Relaxed point defects in Zn2PCl (I-42d)

Each is one defect in a periodic cell, named by the atoms that it adds and removes. Nearby atoms may have rearranged, and its site needn't be the most stable one. Unless it was free, the lattice is the bulk crystal's, which may come from another functional.

Li in place of one Zn atom (Cl12LiP12Zn23, charge +1), relaxed in r2SCAN:
48
Lattice="2.7657 -8.297 -5.7218 2.7657 8.297 -5.7218 8.297 -2.7657 5.7218" pbc="T T T"
P 5.402 2.171 -9.153
P 5.491 -2.71 -8.619
Cl 8.436 -0.133 -8.396
Zn 4.099 -3.729 -7.163
Zn 4.225 1.459 -7.238
Zn 6.872 -1.728 -7.119
Cl 5.645 -5.406 -5.933
P 2.932 2.777 -5.851
P 8.309 -2.81 -5.753
Cl 5.501 -0.057 -5.767
Cl 10.917 -0.042 -5.805
P 8.09 2.752 -5.844
P 2.686 -7.655 -5.146
Zn 7.082 1.328 -4.376
Zn 3.833 4.271 -4.379
Li 5.069 -6.859 -4.251
Zn 7.199 -4.165 -4.337
Zn 9.226 -1.458 -4.223
Zn 12.677 -3.949 -4.139
Zn 3.473 -1.605 -3.967
Cl 11.028 2.528 -3.113
Cl 5.279 -3.003 -2.981
P 8.192 0.015 -2.872
Cl 5.538 2.793 -2.904
P 8.194 -5.536 -2.832
Cl 10.9 -2.813 -2.773
P 2.639 0.077 -2.687
Zn 4.321 -5.037 -2.099
Zn 9.86 0.974 -1.676
Zn 4.323 1.155 -1.551
Zn 9.805 -9.815 -1.373
Zn 6.891 -6.679 -1.357
Zn 9.507 -4.458 -1.334
Zn 7.084 4.473 -1.342
Zn 7.025 -0.958 -1.214
Zn 1.655 -0.408 -0.691
P 10.951 -5.561 0.03
Cl 8.269 -2.725 0.011
P 5.518 0.082 0.086
Cl 8.377 2.896 0.124
Cl 2.655 -2.399 0.241
Zn 9.82 -7.103 1.26
Zn 6.515 -4.149 1.262
Zn 10.148 -1.264 1.44
Zn 6.671 1.511 1.444
Zn 4.588 -1.39 1.572
P 5.761 -2.809 2.941
Cl 8.317 0.088 2.873

Li in place of one Zn atom (Cl12LiP12Zn23, atomic moments summing to 0.5 μB), relaxed in r2SCAN:
48
Lattice="2.7657 -8.297 -5.7218 2.7657 8.297 -5.7218 8.297 -2.7657 5.7218" pbc="T T T"
P 5.441 2.442 -8.868
P 5.473 -2.721 -8.589
Cl 8.4 -0.108 -8.462
Zn 4.093 -3.8 -7.155
Zn 4.182 1.628 -7.154
Zn 6.911 -1.748 -7.143
Cl 5.648 -5.425 -5.861
P 8.197 2.742 -5.798
P 2.808 2.803 -5.771
P 8.334 -2.787 -5.728
Cl 5.471 -0.042 -5.681
Cl 10.959 -0.007 -5.744
Cl 5.422 5.731 -5.581
P 2.713 -7.902 -5.435
Zn 7.129 1.328 -4.364
Li 4.689 -6.888 -4.288
Zn 7.238 -4.177 -4.323
Zn 9.318 -1.375 -4.273
Zn 3.817 4.262 -4.348
Zn 12.75 -3.953 -4.173
Zn 3.719 -1.489 -4.154
Cl 10.996 2.658 -2.997
Cl 5.442 -2.863 -2.917
P 8.228 0.014 -2.863
Cl 5.524 2.8 -2.885
P 8.259 -5.558 -2.847
Cl 10.946 -2.784 -2.794
P 2.72 0.037 -2.789
Zn 4.249 -4.814 -1.853
Zn 9.73 1.092 -1.539
Zn 4.258 1.156 -1.519
Zn 6.922 -6.686 -1.387
Zn 9.611 -4.447 -1.399
Zn 7.012 4.435 -1.39
Zn 6.95 -1.058 -1.336
Zn 1.519 -0.677 -1
P 10.989 -5.558 0.03
Cl 8.283 -2.759 -0.014
P 5.509 0.026 0.026
Cl 8.335 2.801 0.012
Zn 9.877 -7.017 1.373
Zn 6.599 -4.218 1.36
Zn 10.043 -1.313 1.447
Zn 6.645 1.424 1.416
Zn 4.47 -1.412 1.462
P 5.617 -2.813 2.85
Cl 8.309 0.036 2.836
Zn 6.973 -1.681 4.267

Li in place of one Zn atom (Cl32LiP32Zn63, charge -1), relaxed in r2SCAN:
128
Lattice="11.0626 11.0626 0 -11.0626 11.0626 0 0 11.0626 11.4435" pbc="T T T"
P 0.003 5.52 0.002
P 5.55 5.558 0
Cl -2.757 8.28 0.009
P -5.541 11.05 0.003
P -0.003 11.061 0.003
P 5.529 11.065 0.002
Cl -2.766 13.822 0.002
Cl 2.757 13.823 0
Cl 2.787 19.338 0.042
P 0.068 0.161 0.075
Zn 1.095 6.896 1.439
Zn -6.599 9.653 1.447
Zn -1.088 9.675 1.435
Zn 4.451 9.682 1.436
Li -9.398 12.433 1.426
Zn 1.093 12.45 1.426
Zn 6.641 12.448 1.423
Zn -4.463 12.455 1.423
Zn -1.085 15.231 1.442
Zn 4.452 15.217 1.439
Zn -6.607 15.251 1.433
Zn -4.422 18.043 1.386
Zn 1.093 18.019 1.4
Zn -0.963 20.849 1.436
Zn -0.951 4.064 1.451
Zn -4.413 6.86 1.456
Cl 2.781 5.545 2.821
P 0.083 24.726 2.782
P -0.005 8.284 2.863
Cl -2.771 11.06 2.86
Cl 2.755 11.054 2.86
Cl 8.243 11.053 2.858
P -5.541 13.842 2.861
P 0 13.83 2.859
P 5.532 13.819 2.858
Cl -2.761 16.599 2.854
Cl 2.761 16.586 2.86
Cl 8.293 16.58 2.901
P 5.56 19.327 2.86
P -5.522 19.364 2.867
P 0.004 19.374 2.86
Cl 2.885 22.049 2.972
Zn -1.399 7.199 4.289
Zn -4.152 9.386 4.293
Zn 1.376 9.379 4.294
Zn -1.381 12.743 4.294
Zn 4.153 12.747 4.296
Zn -6.926 12.751 4.299
Zn -9.786 14.799 4.299
Zn -4.15 14.929 4.288
Zn 1.381 14.931 4.288
Zn 6.912 14.923 4.285
Zn -6.929 18.256 4.257
Zn -1.4 18.3 4.278
Zn 4.153 18.276 4.291
Zn -4.117 20.486 4.259
Zn 1.389 20.453 4.3
Zn -1.394 23.959 4.255
Cl -5.526 11.064 5.725
Cl -0.005 11.056 5.708
P -2.762 13.845 5.717
P 2.763 13.832 5.715
P 8.263 13.825 5.746
P -8.303 13.85 5.736
Cl -5.528 16.589 5.721
Cl 0.005 16.596 5.714
Cl 5.529 16.585 5.73
P -8.302 19.333 5.709
P -2.774 19.375 5.725
P 2.769 19.351 5.725
P 8.289 19.358 5.72
Cl -5.543 22.119 5.732
Cl 0.03 22.096 5.787
Cl -0.03 27.664 5.765
Zn -3.871 12.475 7.146
Zn 3.857 15.215 7.142
Zn -7.226 20.728 7.135
Zn 3.853 20.743 7.149
Zn -1.642 20.765 7.125
Zn 1.686 23.498 7.149
Zn -1.689 26.295 7.134
Zn -1.686 9.675 7.15
Zn 1.686 12.475 7.178
Zn -7.225 15.244 7.159
Zn -1.647 15.2 7.165
Zn -9.415 17.984 7.163
Zn -3.844 17.983 7.16
Zn 1.684 17.976 7.158
Zn 7.202 17.981 7.158
Zn -3.863 23.486 7.174
Cl 0.017 13.842 8.527
Cl 11.025 19.341 8.536
P -8.298 16.623 8.601
P -2.77 16.58 8.582
P 2.77 16.59 8.579
P 8.29 16.592 8.583
Cl 0.007 19.338 8.592
Cl -5.53 19.355 8.59
Cl 5.522 19.351 8.573
P -8.302 22.107 8.574
P -2.753 22.105 8.589
P 2.766 22.118 8.588
P 8.263 22.125 8.557
Cl -5.525 24.871 8.58
Cl -0.005 24.887 8.598
Cl 5.516 24.885 8.574
Zn -1.402 12.015 10.046
Zn 1.391 15.504 10.012
Zn -1.391 17.664 10.021
Zn 4.15 17.68 10.011
Zn -4.148 21.034 10.019
Zn 1.381 21.031 10.017
Zn 6.911 21.033 10.016
Zn -9.793 21.162 10.003
Zn -6.927 23.211 10.011
Zn -1.38 23.222 10.011
Zn 4.152 23.211 10.009
Zn -4.153 26.575 10.012
Zn 1.376 26.581 10.013
Zn -1.403 28.761 10.015
Zn -4.111 15.475 10.05
Zn -6.923 17.706 10.05
Cl 2.884 13.895 11.339
P -5.523 16.586 11.44
Cl 2.763 19.355 11.441
Cl 8.284 19.354 11.397
Cl 8.244 24.887 11.441
P -0.009 27.673 11.441
